Relaxed point defects in MgV2O6 (C2/m)

Each is one defect in a periodic cell, named by the atoms that it adds and removes. Nearby atoms may have rearranged, and its site needn't be the most stable one. Unless it was free, the lattice is the bulk crystal's, which may come from another functional.

Ti in place of one V atom (Mg8O48TiV15, charge +1), loosely relaxed in r2SCAN:
72
Lattice="1.8758 6.9438 -6.7241 -1.8758 6.9438 6.7241 7.7786 0 7.8252" pbc="T T T"
O 3.089 6.823 -3.935
O 3.468 8.641 -2.266
Ti 2.738 6.958 -2.002
O 3.772 5.22 -1.926
O 1.13 7.017 -1.514
O 1.424 10.312 -1.472
O 1.419 3.595 -1.42
O 3.758 6.03 -0.676
O 3.801 3.272 -0.202
Mg 4.906 5.005 0.685
Mg 4.973 8.973 0.687
O 1.103 12.074 0.691
O 0.977 1.726 0.902
O 0.943 5.229 0.939
O 0.874 8.79 1.013
O 5.629 7.01 1.403
O 3.392 8.805 1.904
O 3.478 12.272 1.945
O 3.435 5.174 2.028
O 3.403 1.574 2.051
V 1.858 12.172 2.164
V 1.805 1.698 2.368
V 1.833 5.214 2.37
O 8.156 6.971 2.41
V 1.82 8.773 2.394
V 6.567 6.977 2.825
O 1.486 3.433 2.884
V 6.696 3.493 2.937
O 1.555 6.997 2.878
V 6.715 10.443 2.951
O 1.499 10.613 3.005
O 6.201 5.236 3.345
O 6.185 8.721 3.356
O 1.412 5.212 4.342
O 1.47 8.728 4.368
V 1.146 3.457 4.908
O 6.325 3.526 4.922
V 1.114 6.952 4.877
O 6.347 6.973 4.883
V 1.156 10.382 5.048
O 6.409 10.394 4.965
O -0.486 7.008 5.227
V 5.92 5.257 5.432
V 5.926 1.778 5.469
V 5.919 8.678 5.461
V 5.977 12.133 5.498
O 4.309 5.283 5.727
O 4.307 8.679 5.768
O 4.326 1.809 5.859
O 4.412 12.009 5.954
O 2.027 3.555 6.349
O 2 6.959 6.312
O 6.834 1.819 6.894
O 6.723 5.221 6.923
O 6.907 12.17 6.903
O 6.71 8.674 6.955
Mg 3.017 5.286 7.253
Mg 2.988 8.586 7.327
Mg 7.757 0.06 7.753
Mg 7.753 3.529 7.817
Mg 7.673 6.932 7.827
Mg 7.745 10.389 7.757
O 4.006 3.649 8.196
O 3.972 6.95 8.224
O 3.937 10.283 8.224
O 6.417 10.511 9.292
O 6.444 3.453 9.351
O 6.419 6.934 9.383
V 4.81 6.952 9.699
O 4.441 5.219 10.229
O 4.477 8.692 10.219
O 4.359 6.962 11.714

Ti in place of one V atom (Mg8O48TiV15, charge +3), loosely relaxed in r2SCAN:
72
Lattice="1.8758 6.9438 -6.7241 -1.8758 6.9438 6.7241 7.7786 0 7.8252" pbc="T T T"
O 2.989 6.943 -4.021
O 3.747 5.321 -2.252
O 3.764 8.566 -2.253
Ti 2.995 6.948 -2.102
O 1.54 3.757 -1.403
O 1.543 10.107 -1.403
O 1.606 6.954 -0.755
O 2.81 6.945 -0.076
Mg 4.977 4.94 0.714
Mg 4.98 8.946 0.701
O 1.019 1.821 0.79
O 1.031 12.053 0.791
O 0.762 5.189 1.052
O 0.745 8.696 1.063
O 5.558 6.946 1.351
O 3.325 5.127 1.798
O 3.316 8.751 1.773
O 3.433 1.58 1.897
O 3.436 12.309 1.911
V 1.844 1.709 2.238
V 1.845 12.177 2.243
O 8.108 6.953 2.319
V 1.778 5.171 2.384
V 1.778 8.715 2.386
V 6.532 6.948 2.763
O 1.51 3.379 2.898
V 6.69 3.455 2.933
O 1.599 6.943 2.919
V 6.683 10.434 2.934
O 1.521 10.503 2.904
O 6.156 5.198 3.287
O 6.147 8.693 3.29
O 1.391 5.155 4.355
O 1.408 8.728 4.361
O 6.494 6.946 4.8
V 1.244 3.393 4.919
O 6.404 3.526 4.94
V 1.127 6.941 4.88
O 6.407 10.364 4.949
V 1.244 10.488 4.924
O -0.458 6.945 5.288
V 5.999 5.257 5.396
V 5.986 8.635 5.402
V 5.949 1.772 5.481
V 5.945 12.115 5.485
O 4.385 8.583 5.725
O 4.406 5.31 5.758
O 4.365 1.817 5.91
O 4.364 12.07 5.925
O 2.116 3.563 6.339
O 2.059 6.937 6.283
O 2.114 10.334 6.348
O 6.886 1.808 6.883
O 6.859 5.322 6.868
O 6.83 8.566 6.879
O 6.891 12.089 6.886
Mg 3.052 8.581 7.242
Mg 3.049 5.301 7.251
Mg 7.763 10.358 7.745
Mg 7.763 3.526 7.758
Mg 7.522 6.946 7.995
O 3.965 3.658 8.192
O 4.005 6.945 8.213
O 3.967 10.221 8.195
O 6.403 3.463 9.294
O 6.406 10.439 9.274
O 6.369 6.918 9.556
V 4.739 6.936 9.74
O 4.339 5.201 10.23
O 4.377 8.682 10.228
O 4.357 6.942 11.751
Mg 5.872 6.945 14.465

Ti in place of one V atom (Mg8O48TiV15, atomic moments summing to 0.8 μB), loosely relaxed in r2SCAN:
72
Lattice="1.8758 6.9438 -6.7241 -1.8758 6.9438 6.7241 7.7786 0 7.8252" pbc="T T T"
O 3.311 6.943 -3.925
O 3.48 5.159 -2.36
O 3.482 8.727 -2.36
Ti 3.034 6.944 -1.877
O 1.406 3.495 -1.47
O 1.406 10.39 -1.472
O 1.4 6.949 -1.288
O 3.872 3.456 -0.361
O 3.871 10.433 -0.362
O 3.93 6.945 -0.268
Mg 4.836 5.195 0.58
Mg 4.836 8.692 0.58
O 0.969 1.762 0.883
O 0.92 5.222 0.905
O 0.92 8.661 0.905
O 0.97 12.121 0.882
O 5.843 6.942 1.484
O 3.442 1.76 1.992
O 3.401 5.25 1.98
O 3.401 8.634 1.98
O 3.441 12.125 1.992
V 1.839 1.75 2.334
V 1.796 5.218 2.349
V 1.795 8.668 2.349
V 1.837 12.135 2.334
O 8.308 6.942 2.591
O 1.401 3.492 2.845
O 1.398 10.393 2.845
V 6.661 3.468 2.918
O 1.367 6.943 2.877
V 6.7 6.943 2.932
V 6.659 10.418 2.918
O 6.284 5.208 3.444
O 6.285 8.678 3.445
O 1.532 5.215 4.387
O 1.533 8.672 4.388
V 1.138 3.476 4.904
O 6.33 3.468 4.948
V 1.112 6.943 4.913
V 1.138 10.41 4.905
O 6.327 10.418 4.949
O 6.372 6.943 4.964
O -0.493 6.944 5.264
V 5.933 1.735 5.471
V 5.938 5.207 5.465
V 5.936 8.679 5.465
V 5.931 12.152 5.471
O 4.329 1.727 5.833
O 4.332 5.223 5.801
O 4.329 8.663 5.797
O 4.327 12.164 5.832
O 1.977 6.943 6.365
Mg -1.867 6.943 6.728
O 6.81 1.731 6.913
O 6.786 5.193 6.924
O 6.78 8.695 6.926
O 6.809 12.157 6.913
Mg 2.947 5.205 7.26
Mg 2.948 8.681 7.259
Mg 7.782 3.474 7.81
Mg 7.707 6.942 7.847
Mg 7.782 10.411 7.809
O 3.908 3.466 8.197
O 3.897 6.942 8.186
O 3.912 10.418 8.195
O 6.382 3.482 9.274
O 6.356 6.942 9.309
O 6.384 10.404 9.277
V 4.751 6.943 9.643
O 4.365 5.206 10.163
O 4.365 8.68 10.162
O 4.439 6.944 11.671

Ti in place of one V atom (Mg8O48TiV15, charge +2, atomic moments summing to 0.9 μB), loosely relaxed in r2SCAN:
72
Lattice="1.8758 6.9438 -6.7241 -1.8758 6.9438 6.7241 7.7786 0 7.8252" pbc="T T T"
O 3.008 6.942 -4.093
O 3.755 5.345 -2.251
O 3.757 8.54 -2.253
Ti 2.96 6.943 -2.21
O 1.53 3.789 -1.433
O 1.531 10.094 -1.431
O 1.453 6.955 -0.958
O 2.559 6.946 -0.192
Mg 4.983 4.922 0.741
Mg 4.984 8.964 0.737
O 1.075 1.854 0.752
O 1.08 12.027 0.752
O 0.789 5.206 1.064
O 0.785 8.677 1.067
O 5.585 6.945 1.355
O 3.465 1.606 1.916
O 3.366 5.12 1.865
O 3.365 8.766 1.857
O 3.468 12.275 1.919
V 1.867 1.735 2.213
V 1.869 12.149 2.214
O 8.142 6.944 2.33
V 1.808 5.174 2.393
V 1.809 8.711 2.392
V 6.558 6.943 2.76
O 1.514 3.372 2.909
V 6.7 3.448 2.939
O 1.618 6.943 2.941
V 6.7 10.438 2.941
O 1.514 10.512 2.909
O 6.175 5.196 3.285
O 6.176 8.691 3.288
O 1.388 5.148 4.368
O 1.395 8.738 4.37
O 6.504 6.944 4.807
V 1.236 3.391 4.916
V 1.119 6.943 4.878
V 1.236 10.495 4.918
O 6.406 3.531 4.951
O 6.406 10.356 4.954
O -0.476 6.944 5.248
V 5.99 5.257 5.408
V 5.988 8.631 5.408
V 5.942 1.779 5.503
V 5.942 12.109 5.505
O 4.387 5.315 5.72
O 4.384 8.577 5.717
O 4.361 1.834 5.934
O 4.361 12.052 5.938
O 2.103 3.537 6.343
O 2.042 6.942 6.287
O 2.099 10.352 6.348
O 6.888 1.819 6.899
O 6.808 5.319 6.9
O 6.803 8.569 6.902
O 6.891 12.071 6.898
Mg 3.052 5.3 7.235
Mg 3.051 8.585 7.235
Mg 7.78 3.551 7.775
Mg 7.782 10.335 7.774
Mg 7.508 6.943 8.032
O 3.997 3.672 8.192
O 3.994 6.943 8.223
O 3.994 10.211 8.192
O 6.423 3.467 9.322
O 6.422 10.42 9.316
O 6.345 6.936 9.574
V 4.721 6.942 9.756
O 4.348 8.684 10.25
O 4.341 5.201 10.25
O 4.349 6.943 11.778
Mg 5.874 6.946 14.438
